Relaxed structures from a DFT study of S at the coincidence interface of Rh(111) with β-Si3N4(0001)

They can include metastable forms and reference structures, such as a clean host or a free molecule. Learned potentials proposed many of the starting structures, and made any amorphous part.

A periodic cell (N96Rh124SSi72), relaxed in r2SCAN with the first 67 atoms held:
293
Lattice="13.4368 0 0 -6.7184 11.6366 0 0 0 22.7301" pbc="T T T"
Rh 10.272 2.327 1.402
Rh 6.217 4.758 1.366
Rh -0.51 6.887 1.366
Rh 3.595 9.337 1.402
Rh -5.709 11.634 1.366
Rh -0.433 11.614 1.402
Rh -0.466 2.345 1.535
Rh 4.921 2.306 1.535
Rh 8.904 4.659 1.485
Rh 2.261 6.991 1.535
Rh -1.768 9.264 1.485
Rh 6.298 9.356 1.485
Rh 11.728 0.051 1.618
Rh 7.529 2.377 1.618
Rh 0.896 9.215 1.618
Rh 3.647 0.031 1.661
Rh 8.957 0.002 1.681
Rh 2.267 2.318 1.717
Rh -1.8 4.586 1.661
Rh 0.871 4.637 1.717
Rh 3.578 4.687 1.717
Rh -3.114 6.835 1.651
Rh 4.869 7.025 1.661
Rh 7.474 7.039 1.651
Rh -4.362 9.404 1.651
N 11.208 1.064 20.898
N 2.041 1.397 20.892
N 6.912 1.42 20.898
N 4.489 4.951 20.892
N 0.186 5.294 20.892
N 8.804 5.269 20.897
N -2.246 8.872 20.897
N 6.876 9.138 20.897
N 2.033 9.158 20.898
Si 5.164 1.6 20.961
Si -1.199 2.488 20.961
Si 9.484 3.67 20.998
Si -1.53 5.523 21.014
Si 5.545 6.323 21.014
Si 2.751 7.554 20.961
Si 5.152 9.348 20.998
Si -1.201 10.26 20.998
Si -4.018 11.432 21.014
N -2.229 3.908 21.07
N 4.496 7.736 21.07
N -2.269 11.634 21.07
N 2.239 3.881 22.198
N 8.957 0.002 22.286
Si 10.708 0.246 22.33
Si 7.87 1.396 22.33
Si 1.521 2.25 22.301
N -0.155 2.424 22.279
N 4.697 2.535 22.279
Si 4.01 4.075 22.301
Si 1.185 5.318 22.301
N 2.175 6.682 22.279
N -4.48 7.76 22.282
Si 1.574 10 22.33
N 9.006 2.753 22.417
Si 8.342 6.039 22.371
N 6.59 6.101 22.415
N -1.86 6.539 22.415
Si -2.683 8.087 22.371
Si 7.775 9.152 22.371
N 4.597 10.22 22.417
N -0.169 10.305 22.417
N -4.733 10.638 22.415
Rh 6.283 1.548 3.69
Rh 11.611 1.563 3.689
Rh -3.1 8.533 3.748
Rh 2.251 8.575 3.688
Rh 7.611 8.582 3.746
Rh 0.876 1.544 3.761
Rh 3.632 1.562 3.824
Rh 8.951 1.581 3.795
Rh -0.478 3.853 3.826
Rh 4.949 3.892 3.76
Rh 7.6 3.903 3.804
Rh 10.293 3.875 3.805
Rh -1.785 6.211 3.793
Rh 0.875 6.25 3.757
Rh 6.253 6.215 3.791
Rh 8.926 6.201 3.751
Rh 3.557 6.26 3.814
Rh -0.455 8.549 3.809
Rh 4.911 8.564 3.786
Rh -4.471 10.889 3.789
Rh -1.764 10.88 3.811
Rh 0.885 10.877 3.803
Rh 3.592 10.877 3.8
Rh 6.281 10.873 3.807
Rh 2.231 3.901 3.873
Rh 2.22 0.812 5.945
Rh 4.922 5.437 5.945
Rh -0.432 5.461 5.949
Rh -4.475 7.782 5.881
Rh -0.459 0.812 5.958
Rh 4.947 0.818 5.986
Rh 7.609 0.815 5.966
Rh 10.303 0.794 5.957
Rh 0.869 3.126 6.011
Rh 3.582 3.106 5.995
Rh 6.27 3.12 5.982
Rh 8.96 3.142 5.989
Rh 11.638 3.103 5.996
Rh -3.14 5.459 5.968
Rh 2.249 5.468 5.994
Rh 7.602 5.453 5.967
Rh -1.778 7.779 5.967
Rh 0.911 7.792 5.968
Rh 3.561 7.801 5.967
Rh 6.276 7.787 5.953
Rh -5.815 10.115 5.965
Rh -3.129 10.102 5.959
Rh -0.453 10.121 6.012
Rh 2.224 10.112 5.958
Rh 4.938 10.104 5.967
Rh 0.862 0.039 8.121
Rh 3.54 0.047 8.088
Rh -1.745 4.708 8.098
Rh 3.585 4.676 8.136
Rh -3.159 7.042 8.141
Rh -0.409 7.042 8.138
Rh 4.908 6.981 8.084
Rh 7.66 7.044 8.121
Rh -4.465 9.29 8.131
Rh 3.565 9.347 8.116
Rh 4.939 11.63 8.147
Rh 8.936 0.038 8.16
Rh 6.259 0.081 8.198
Rh 10.317 2.341 8.161
Rh 2.22 2.355 8.166
Rh 7.641 2.398 8.174
Rh 0.897 4.701 8.158
Rh 6.279 4.664 8.15
Rh 8.989 4.711 8.18
Rh 2.229 7.016 8.217
Rh 6.266 9.304 8.171
Rh -1.792 9.369 8.18
Rh 0.898 9.354 8.165
Rh -0.44 2.348 8.274
Rh 4.898 2.382 8.256
Rh -1.793 6.328 10.199
Rh 6.325 6.275 10.171
Rh -4.555 10.822 10.175
Rh 8.956 1.705 10.341
Rh 2.231 3.941 10.279
Rh 10.489 3.901 10.284
Rh 4.782 8.432 10.269
Rh 3.502 10.811 10.31
Rh -1.941 11.087 10.283
Rh 11.588 1.42 10.352
Rh 6.286 1.897 10.375
Rh 3.426 6.22 10.354
Rh 9.021 6.27 10.447
Rh -0.31 8.641 10.392
Rh 6.209 10.814 10.382
Rh 0.902 1.471 10.518
Rh 3.513 1.765 10.536
Rh -0.298 3.828 10.515
Rh 4.892 4.068 10.496
Rh 7.673 4.061 10.539
Rh 0.808 6.206 10.514
Rh 7.601 8.543 10.478
Rh -3.094 8.601 10.485
Rh 0.613 11.246 10.768
S 1.8 9.452 10.878
N 6.832 1.154 12.309
N 2.084 1.345 12.276
Si 5.093 1.483 12.349
Si 9.32 3.64 12.309
N 4.537 4.959 12.323
N 0.156 5.247 12.292
N 8.606 5.231 12.251
Si -1.566 5.546 12.314
Si 5.58 6.339 12.309
Si 2.798 7.35 12.313
N -2.2 8.742 12.331
N 6.965 9.19 12.322
Si 5.273 9.452 12.311
Si -1.131 10.083 12.33
Si -4.04 11.335 12.318
N 11.227 1.194 12.395
Si -1.185 2.556 12.359
N 11.081 3.936 12.377
N 4.542 7.807 12.354
N 2.037 8.93 12.449
N -2.259 11.466 12.389
N 2.265 3.837 13.599
N 2.254 11.57 13.636
Si 10.717 0.205 13.674
Si 7.9 1.325 13.678
Si 1.562 2.249 13.676
N 4.711 2.431 13.746
N 8.861 2.79 13.743
Si 4.001 4.043 13.679
Si 1.202 5.218 13.693
Si 8.22 6.131 13.692
N 8.959 7.712 13.671
Si -2.745 7.906 13.723
Si 7.942 9.131 13.727
N 4.729 10.25 13.744
N -0.17 2.486 13.767
N -2.028 6.33 13.786
N 6.509 6.341 13.773
N 2.266 6.606 13.784
Si 1.554 9.971 13.768
N -0.182 10.111 13.788
N -4.497 10.548 13.789
N 11.184 3.841 15.148
N 8.712 5.263 15.148
N 11.202 1.013 15.165
N 2.015 1.392 15.15
N 6.947 1.371 15.16
Si 5.205 1.572 15.185
Si -1.2 2.43 15.18
Si 9.427 3.656 15.169
N 4.502 4.872 15.154
N 0.223 5.272 15.16
Si -1.531 5.451 15.194
Si 5.513 6.313 15.189
Si 2.74 7.52 15.194
N 4.478 7.736 15.155
N -2.242 8.759 15.181
N 2.025 9.125 15.203
N 6.942 9.16 15.176
Si 5.196 9.349 15.175
Si -1.203 10.17 15.197
Si -3.983 11.422 15.196
N -2.231 11.604 15.163
Si 10.709 0.167 16.599
Si 7.923 1.388 16.601
Si 1.532 2.246 16.593
N -0.22 2.422 16.617
N 4.722 2.441 16.613
N 8.939 2.826 16.622
N 2.244 3.854 16.583
Si 3.994 4.045 16.597
Si 1.2 5.27 16.604
Si 8.246 6.125 16.598
N -2.007 6.317 16.635
N 6.496 6.301 16.63
N 2.231 6.696 16.633
N 8.955 7.733 16.609
Si -2.735 7.922 16.618
Si 7.918 9.154 16.616
Si 1.532 10.001 16.625
N -0.22 10.172 16.638
N 4.716 10.201 16.621
N -4.492 10.587 16.64
N 2.242 11.608 16.596
N 11.213 1.011 18.041
N 2.001 1.394 18.042
N 6.943 1.422 18.044
N 4.502 4.891 18.038
N 0.218 5.304 18.046
N 8.722 5.273 18.045
Si 5.189 1.592 18.063
Si -1.201 2.445 18.059
Si 9.45 3.672 18.071
N 11.196 3.865 18.084
Si -1.534 5.476 18.089
Si 5.526 6.323 18.083
Si 2.735 7.548 18.069
N 4.483 7.742 18.087
N -2.226 8.773 18.054
N 2.003 9.152 18.061
N 6.936 9.182 18.056
Si 5.186 9.351 18.076
Si -1.203 10.204 18.082
Si -3.992 11.428 18.088
N -2.242 11.62 18.09
Si 10.707 0.178 19.482
Si 7.925 1.418 19.483
Si 1.524 2.262 19.474
N -0.226 2.445 19.492
N 4.709 2.452 19.49
N 8.961 2.837 19.524
N 2.24 3.872 19.49
Si 3.993 4.059 19.478
Si 1.202 5.296 19.481
Si 8.258 6.137 19.488
N -2.009 6.349 19.532
N 6.509 6.31 19.53
N 2.237 6.717 19.5
N 8.957 7.75 19.515
Si -2.734 7.951 19.498
Si 7.91 9.164 19.497
Si 1.523 10.026 19.486
N -0.225 10.213 19.527
N 4.698 10.205 19.521
N -4.503 10.592 19.537
N 2.239 11.631 19.509

A slab (N96Rh125SSi72), relaxed in r2SCAN with the first 67 atoms held:
294
Lattice="13.4368 0 0 -6.7184 11.6366 0 0 0 34" pbc="T T F"
N 11.208 1.063 15.329
N 2.041 1.396 15.323
N 6.912 1.42 15.329
N 4.489 4.951 15.323
N 0.187 5.293 15.323
N 8.804 5.268 15.328
N -2.246 8.872 15.328
N 6.876 9.137 15.328
N 2.033 9.157 15.329
Si 5.164 1.599 15.392
Si -1.199 2.487 15.392
Si 9.484 3.669 15.429
Si -1.53 5.523 15.445
Si 5.546 6.323 15.445
Si 2.751 7.554 15.392
Si 5.152 9.348 15.429
Si -1.201 10.26 15.429
Si -4.018 11.432 15.445
N -2.229 3.907 15.501
N 4.496 7.736 15.501
N -2.269 11.634 15.501
N 2.239 3.88 16.629
N 8.957 0.001 16.717
Si 1.521 2.249 16.732
N -0.155 2.424 16.71
N 4.697 2.535 16.71
Si 4.01 4.074 16.732
Si 1.185 5.317 16.732
N 2.175 6.682 16.71
N -4.48 7.759 16.713
Si 10.708 0.245 16.761
Si 7.87 1.396 16.761
N 9.006 2.753 16.848
Si 8.342 6.039 16.802
N 6.59 6.101 16.846
N -1.86 6.539 16.846
Si -2.683 8.087 16.802
Si 7.775 9.151 16.802
Si 1.574 9.999 16.761
N 4.597 10.22 16.848
N -0.169 10.304 16.848
N -4.733 10.638 16.846
Rh 6.217 4.757 18.527
Rh -0.51 6.887 18.527
Rh -5.709 11.633 18.527
Rh 10.272 2.327 18.563
Rh 8.904 4.658 18.646
Rh -1.767 9.263 18.646
Rh 3.595 9.336 18.563
Rh 6.298 9.356 18.646
Rh -0.433 11.614 18.563
Rh -0.466 2.344 18.696
Rh 4.921 2.306 18.696
Rh 2.261 6.99 18.696
Rh 3.647 0.03 18.823
Rh 8.957 0.001 18.842
Rh 11.728 0.05 18.779
Rh 7.529 2.376 18.779
Rh -1.799 4.586 18.823
Rh -3.114 6.835 18.813
Rh 4.869 7.025 18.823
Rh 7.474 7.038 18.813
Rh 0.896 9.214 18.779
Rh -4.362 9.404 18.813
Rh 2.267 2.317 18.878
Rh 0.871 4.637 18.878
Rh 3.578 4.686 18.878
N 4.479 -0.001 6.502
N -2.242 3.881 6.501
N 4.48 7.76 6.501
N 11.188 1.039 6.701
N 2.023 1.425 6.703
N 6.943 1.414 6.701
N 4.473 4.921 6.703
N 0.221 5.294 6.703
N 8.741 5.308 6.708
N -2.249 8.797 6.707
N 2.023 9.187 6.701
N 6.943 9.172 6.708
Si 5.361 1.446 6.943
Si 12.007 2.394 6.943
Si 2.786 7.801 6.943
Si 2.787 0.04 6.951
Si 9.504 3.922 6.95
Si -1.36 5.325 6.951
Si 5.29 6.274 6.951
Si 5.362 9.204 6.95
Si -1.43 10.15 6.95
N 8.957 0.001 8.096
Si 10.698 0.184 8.064
Si 7.929 1.417 8.064
Si 1.528 2.28 8.065
N 2.239 3.88 8.097
Si 3.98 4.064 8.065
Si 1.209 5.296 8.065
Si 8.246 6.16 8.071
N -4.479 7.759 8.105
Si -2.739 7.942 8.071
Si 7.929 9.175 8.071
Si 1.527 10.039 8.064
N 4.666 2.42 8.159
N -0.239 2.508 8.159
N 9.008 2.833 8.166
N -2.054 6.299 8.169
N 6.48 6.388 8.169
N 2.29 6.712 8.159
N 4.666 10.178 8.166
N -0.239 10.266 8.166
N -4.428 10.59 8.169
N 4.479 0.001 9.572
N 11.226 0.994 9.583
N 1.965 1.417 9.584
N 6.963 1.469 9.583
Si 5.214 1.614 9.627
Si -1.211 2.437 9.627
Si 9.432 3.71 9.636
N -2.241 3.88 9.572
N 4.509 4.874 9.585
N 0.243 5.349 9.585
N 8.683 5.297 9.59
Si -1.506 5.494 9.639
Si 5.509 6.316 9.639
Si 2.714 7.59 9.627
N 4.479 7.759 9.572
N -2.21 8.752 9.59
N 1.964 9.177 9.583
N 6.962 9.228 9.59
Si 5.214 9.372 9.636
Si -1.211 10.194 9.636
Si -4.005 11.467 9.639
N 8.957 0.001 11.035
Si 10.702 0.186 11.025
Si 7.925 1.42 11.025
Si 1.527 2.274 11.025
N 2.239 3.88 11.038
Si 3.985 4.066 11.025
Si 1.204 5.3 11.025
Si 8.246 6.154 11.033
N -4.48 7.759 11.045
Si -2.735 7.946 11.033
Si 7.923 9.177 11.033
Si 1.526 10.034 11.025
N -0.227 2.455 11.05
N 4.706 2.458 11.05
N 8.957 2.849 11.064
N -2.013 6.338 11.067
N 6.493 6.333 11.067
N 2.237 6.728 11.05
N -0.227 10.213 11.064
N 4.705 10.214 11.064
N -4.482 10.606 11.067
N 4.475 -0.001 12.518
N 11.215 1.024 12.472
N 1.995 1.408 12.473
N 6.943 1.444 12.472
Si 5.189 1.607 12.495
Si -1.204 2.462 12.495
Si 9.451 3.693 12.513
N -2.24 3.884 12.518
N 4.502 4.904 12.473
N 0.22 5.328 12.473
N 8.719 5.291 12.48
Si -1.53 5.494 12.521
Si 5.521 6.337 12.521
Si 2.732 7.572 12.495
N 4.481 7.757 12.518
N -2.223 8.787 12.48
N 1.995 9.171 12.472
N 6.939 9.2 12.48
Si 5.189 9.364 12.513
Si -1.205 10.22 12.513
Si -3.993 11.446 12.521
N 8.957 0.001 13.94
Si 10.706 0.185 13.911
Si 7.924 1.423 13.911
Si 1.523 2.269 13.908
N -0.227 2.453 13.924
N 4.707 2.458 13.925
N 2.239 3.88 13.927
Si 3.992 4.066 13.908
Si 1.202 5.305 13.908
Si 8.258 6.146 13.924
N 2.236 6.729 13.924
N -4.48 7.759 13.947
Si -2.733 7.96 13.924
Si 7.91 9.171 13.924
Si 1.524 10.032 13.911
N 8.962 2.843 13.956
N 6.509 6.32 13.964
N -2.009 6.358 13.964
N -0.225 10.221 13.956
N 4.697 10.213 13.956
N -4.502 10.599 13.964
Rh 11.619 1.544 20.85
Rh 2.249 8.556 20.85
Rh 0.889 1.525 20.925
Rh 6.285 1.526 20.85
Rh 4.944 3.884 20.922
Rh 0.877 6.218 20.921
Rh 8.921 6.186 20.911
Rh -3.103 8.51 20.913
Rh 4.915 8.556 20.947
Rh 7.617 8.571 20.912
Rh 3.631 1.541 20.982
Rh 8.953 1.556 20.958
Rh -0.474 3.834 20.98
Rh 2.239 3.872 21.035
Rh 7.596 3.89 20.963
Rh 10.289 3.852 20.953
Rh -1.785 6.182 20.962
Rh 3.562 6.248 20.979
Rh 6.248 6.204 20.962
Rh -0.453 8.509 20.963
Rh 0.888 10.85 20.957
Rh -4.468 10.878 20.963
Rh -1.767 10.857 20.953
Rh 3.593 10.858 20.96
Rh 6.292 10.864 20.966
Rh -0.44 0.774 23.14
Rh 4.94 0.773 23.147
Rh 7.615 0.777 23.129
Rh 10.303 0.769 23.128
Rh 6.27 3.105 23.126
Rh 8.947 3.104 23.143
Rh 11.633 3.083 23.136
Rh -0.453 5.424 23.141
Rh 4.926 5.432 23.141
Rh 10.289 5.418 23.131
Rh 0.889 7.746 23.133
Rh 3.574 7.766 23.139
Rh 6.268 7.768 23.127
Rh 8.957 7.752 23.093
Rh -5.806 10.086 23.147
Rh -3.121 10.07 23.123
Rh -0.451 10.069 23.144
Rh 2.234 10.08 23.126
Rh 4.94 10.087 23.145
Rh 2.243 0.769 23.154
Rh 0.882 3.102 23.172
Rh 3.59 3.094 23.171
Rh 2.243 5.433 23.169
Rh 7.596 5.435 23.153
Rh -1.791 7.734 23.151
Rh 0.896 0.005 25.334
Rh 11.646 0.002 25.323
Rh -0.448 2.321 25.324
Rh 2.244 2.325 25.324
Rh 4.925 2.319 25.322
Rh 7.608 2.317 25.322
Rh 10.298 2.319 25.304
Rh -1.794 4.643 25.323
Rh 3.577 4.643 25.346
Rh 6.264 4.642 25.322
Rh 8.954 4.649 25.313
Rh -3.143 6.974 25.294
Rh -0.441 6.976 25.321
Rh 2.241 6.984 25.309
Rh 4.922 6.982 25.321
Rh 7.613 6.988 25.292
Rh -4.472 9.305 25.297
Rh -1.791 9.304 25.319
Rh 0.9 9.305 25.32
Rh 3.584 9.311 25.3
Rh 6.273 9.309 25.318
Rh -3.134 11.635 25.333
Rh -0.447 11.631 25.303
Rh 2.239 11.631 25.308
Rh 0.897 4.638 25.35
Rh 6.282 1.543 27.476
Rh 8.954 1.544 27.468
Rh 11.627 1.55 27.477
Rh -0.491 3.894 27.477
Rh 4.962 3.894 27.47
Rh 7.621 3.878 27.475
Rh 10.288 3.877 27.472
Rh -1.796 6.214 27.457
Rh 0.89 6.218 27.475
Rh 3.589 6.22 27.478
Rh 6.277 6.211 27.457
Rh 8.956 6.207 27.454
Rh -3.135 8.521 27.458
Rh -0.447 8.53 27.477
Rh 2.243 8.539 27.466
Rh 4.926 8.534 27.473
Rh 7.614 8.522 27.458
Rh -4.482 10.825 27.453
Rh -1.784 10.847 27.476
Rh 6.263 10.849 27.479
Rh 0.905 10.856 27.467
Rh 3.574 10.86 27.468
Rh 0.841 1.518 27.568
Rh 3.638 1.514 27.574
Rh 2.239 3.938 27.579
S 2.238 2.322 29.127

A slab (N96Rh125SSi72), relaxed in r2SCAN with the first 67 atoms held:
294
Lattice="13.4368 0 0 -6.7184 11.6366 0 0 0 34" pbc="T T F"
N 11.208 1.063 15.329
N 2.041 1.396 15.323
N 6.912 1.42 15.329
N 4.489 4.951 15.323
N 0.187 5.293 15.323
N 8.804 5.268 15.328
N -2.246 8.872 15.328
N 6.876 9.137 15.328
N 2.033 9.157 15.329
Si 5.164 1.599 15.392
Si -1.199 2.487 15.392
Si 9.484 3.669 15.429
Si -1.53 5.523 15.445
Si 5.546 6.323 15.445
Si 2.751 7.554 15.392
Si 5.152 9.348 15.429
Si -1.201 10.26 15.429
Si -4.018 11.432 15.445
N -2.229 3.907 15.501
N 4.496 7.736 15.501
N -2.269 11.634 15.501
N 2.239 3.88 16.629
N 8.957 0.001 16.717
Si 1.521 2.249 16.732
N -0.155 2.424 16.71
N 4.697 2.535 16.71
Si 4.01 4.074 16.732
Si 1.185 5.317 16.732
N 2.175 6.682 16.71
N -4.48 7.759 16.713
Si 10.708 0.245 16.761
Si 7.87 1.396 16.761
N 9.006 2.753 16.848
Si 8.342 6.039 16.802
N 6.59 6.101 16.846
N -1.86 6.539 16.846
Si -2.683 8.087 16.802
Si 7.775 9.151 16.802
Si 1.574 9.999 16.761
N 4.597 10.22 16.848
N -0.169 10.304 16.848
N -4.733 10.638 16.846
Rh 6.217 4.757 18.527
Rh -0.51 6.887 18.527
Rh -5.709 11.633 18.527
Rh 10.272 2.327 18.563
Rh 8.904 4.658 18.646
Rh -1.767 9.263 18.646
Rh 3.595 9.336 18.563
Rh 6.298 9.356 18.646
Rh -0.433 11.614 18.563
Rh -0.466 2.344 18.696
Rh 4.921 2.306 18.696
Rh 2.261 6.99 18.696
Rh 3.647 0.03 18.823
Rh 8.957 0.001 18.842
Rh 11.728 0.05 18.779
Rh 7.529 2.376 18.779
Rh -1.799 4.586 18.823
Rh -3.114 6.835 18.813
Rh 4.869 7.025 18.823
Rh 7.474 7.038 18.813
Rh 0.896 9.214 18.779
Rh -4.362 9.404 18.813
Rh 2.267 2.317 18.878
Rh 0.871 4.637 18.878
Rh 3.578 4.686 18.878
N 4.478 -0.001 6.501
N -2.242 3.881 6.501
N 4.48 7.76 6.501
N 11.188 1.039 6.701
N 2.023 1.425 6.703
N 6.942 1.414 6.701
N 4.473 4.921 6.703
N 0.221 5.294 6.703
N 8.741 5.308 6.707
N -2.249 8.797 6.707
N 2.022 9.187 6.701
N 6.943 9.172 6.707
Si 5.361 1.446 6.943
Si 12.007 2.394 6.943
Si 9.504 3.922 6.95
Si 2.786 7.801 6.943
Si 5.362 9.204 6.95
Si 2.787 0.04 6.951
Si -1.36 5.325 6.951
Si 5.29 6.274 6.951
Si -1.43 10.15 6.95
N 8.957 0.001 8.096
Si 10.698 0.184 8.064
Si 7.929 1.417 8.064
Si 1.528 2.28 8.064
N 2.239 3.88 8.097
Si 3.98 4.064 8.064
Si 1.209 5.296 8.064
Si 8.245 6.16 8.071
N -4.48 7.759 8.104
Si -2.739 7.942 8.071
Si 7.929 9.175 8.071
Si 1.527 10.039 8.064
N 4.666 2.42 8.159
N -0.239 2.508 8.159
N 9.008 2.833 8.166
N -2.054 6.299 8.169
N 6.48 6.388 8.169
N 2.29 6.712 8.159
N 4.666 10.178 8.166
N -0.239 10.266 8.166
N -4.428 10.59 8.169
N 4.478 0.001 9.572
N 11.226 0.994 9.583
N 1.965 1.417 9.584
N 6.963 1.469 9.583
Si 5.214 1.614 9.627
Si -1.211 2.437 9.627
Si 9.432 3.71 9.636
N -2.241 3.88 9.572
N 4.508 4.874 9.584
N 0.243 5.349 9.584
N 8.683 5.297 9.59
Si -1.506 5.494 9.639
Si 5.509 6.316 9.639
Si 2.714 7.59 9.627
N 4.479 7.759 9.572
N -2.21 8.752 9.59
N 1.964 9.177 9.583
N 6.962 9.227 9.59
Si 5.214 9.372 9.636
Si -1.211 10.194 9.636
Si -4.005 11.467 9.639
N 8.957 0.001 11.035
Si 10.702 0.186 11.024
Si 7.925 1.42 11.024
Si 1.527 2.274 11.025
N 2.239 3.88 11.038
Si 3.985 4.066 11.025
Si 1.204 5.3 11.025
Si 8.246 6.154 11.033
N -4.48 7.759 11.045
Si -2.735 7.946 11.033
Si 7.923 9.177 11.033
Si 1.526 10.034 11.024
N -0.227 2.455 11.05
N 4.706 2.458 11.05
N 8.957 2.849 11.063
N -2.013 6.338 11.067
N 6.493 6.333 11.067
N 2.237 6.728 11.05
N -0.227 10.213 11.063
N 4.705 10.214 11.063
N -4.483 10.606 11.067
N 4.475 -0.001 12.518
N 11.215 1.024 12.472
N 1.994 1.408 12.472
N 6.943 1.444 12.472
Si 5.189 1.607 12.495
Si -1.205 2.462 12.495
Si 9.451 3.693 12.513
N -2.24 3.884 12.518
N 4.502 4.904 12.472
N 0.22 5.328 12.472
N 8.719 5.291 12.48
Si -1.53 5.494 12.52
Si 5.521 6.337 12.52
Si 2.732 7.572 12.495
N 4.481 7.757 12.518
N -2.223 8.787 12.48
N 1.996 9.172 12.472
N 6.939 9.2 12.48
Si 5.189 9.364 12.513
Si -1.205 10.22 12.513
Si -3.993 11.446 12.521
N 8.957 0.001 13.94
Si 10.706 0.185 13.911
Si 7.924 1.424 13.911
Si 1.523 2.269 13.908
N -0.227 2.453 13.924
N 4.707 2.458 13.924
N 2.239 3.88 13.927
Si 3.992 4.066 13.908
Si 1.202 5.305 13.908
Si 8.258 6.146 13.924
N 2.236 6.729 13.924
N -4.48 7.759 13.947
Si -2.733 7.96 13.924
Si 7.91 9.171 13.924
Si 1.524 10.032 13.911
N 8.962 2.843 13.956
N 6.509 6.32 13.964
N -2.009 6.358 13.964
N -0.225 10.221 13.956
N 4.697 10.213 13.956
N -4.502 10.599 13.964
Rh 6.285 1.526 20.85
Rh 11.62 1.545 20.849
Rh 2.248 8.556 20.849
Rh 0.89 1.528 20.929
Rh 4.944 3.883 20.923
Rh 0.876 6.217 20.921
Rh 8.922 6.185 20.913
Rh -3.101 8.509 20.909
Rh 4.913 8.557 20.944
Rh 7.617 8.571 20.91
Rh 3.63 1.542 20.98
Rh 8.953 1.556 20.957
Rh -0.475 3.836 20.986
Rh 10.29 3.849 20.952
Rh 2.235 3.872 21.038
Rh 7.596 3.89 20.96
Rh -1.781 6.182 20.962
Rh 3.557 6.247 20.98
Rh 6.246 6.204 20.96
Rh -0.453 8.509 20.964
Rh 0.888 10.849 20.956
Rh -4.466 10.88 20.962
Rh -1.766 10.856 20.953
Rh 3.592 10.859 20.96
Rh 6.291 10.869 20.966
Rh -0.44 0.772 23.141
Rh 4.94 0.775 23.141
Rh 7.617 0.776 23.128
Rh 10.305 0.769 23.128
Rh 6.266 3.107 23.133
Rh 8.948 3.106 23.142
Rh 4.931 5.434 23.128
Rh 10.277 5.423 23.108
Rh -1.791 7.732 23.15
Rh 0.891 7.746 23.133
Rh 3.575 7.766 23.139
Rh 6.267 7.769 23.125
Rh 8.959 7.754 23.089
Rh -5.806 10.076 23.133
Rh -3.123 10.076 23.129
Rh -0.45 10.068 23.142
Rh 2.234 10.08 23.127
Rh 4.94 10.087 23.144
Rh 2.243 0.772 23.156
Rh 0.886 3.1 23.18
Rh 3.588 3.094 23.174
Rh 11.636 3.085 23.15
Rh -0.452 5.421 23.155
Rh 2.246 5.435 23.173
Rh 7.595 5.434 23.15
Rh 11.646 0.003 25.327
Rh -0.452 2.323 25.326
Rh 2.238 2.326 25.349
Rh 4.931 2.318 25.313
Rh 7.611 2.32 25.318
Rh 10.298 2.32 25.306
Rh -1.798 4.644 25.326
Rh 0.893 4.64 25.349
Rh 3.577 4.649 25.34
Rh 6.264 4.645 25.32
Rh 8.959 4.651 25.314
Rh -3.142 6.969 25.293
Rh -0.443 6.974 25.325
Rh 2.241 6.985 25.312
Rh 4.923 6.98 25.319
Rh 7.614 6.988 25.293
Rh -4.475 9.304 25.294
Rh -1.792 9.3 25.313
Rh 0.9 9.305 25.318
Rh 3.586 9.311 25.298
Rh 6.275 9.31 25.316
Rh -5.826 11.635 25.326
Rh -3.132 11.632 25.327
Rh -0.444 11.629 25.299
Rh 2.24 11.631 25.308
Rh 3.632 1.522 27.487
Rh 6.281 1.545 27.468
Rh 8.947 1.547 27.467
Rh 11.598 1.53 27.478
Rh 4.931 3.877 27.473
Rh 7.613 3.88 27.474
Rh 10.295 3.879 27.471
Rh -1.794 6.208 27.455
Rh 3.588 6.211 27.474
Rh 6.277 6.205 27.455
Rh 8.951 6.209 27.455
Rh 0.896 6.253 27.476
Rh -3.139 8.529 27.457
Rh -0.453 8.536 27.474
Rh 2.247 8.54 27.466
Rh 4.928 8.533 27.472
Rh 7.618 8.526 27.456
Rh -1.787 10.849 27.472
Rh -4.482 10.858 27.455
Rh 0.9 10.858 27.465
Rh 3.578 10.855 27.469
Rh 6.271 10.857 27.472
Rh 0.894 1.508 27.571
Rh -0.492 3.899 27.578
Rh 2.278 3.899 27.588
S 0.885 3.093 29.158
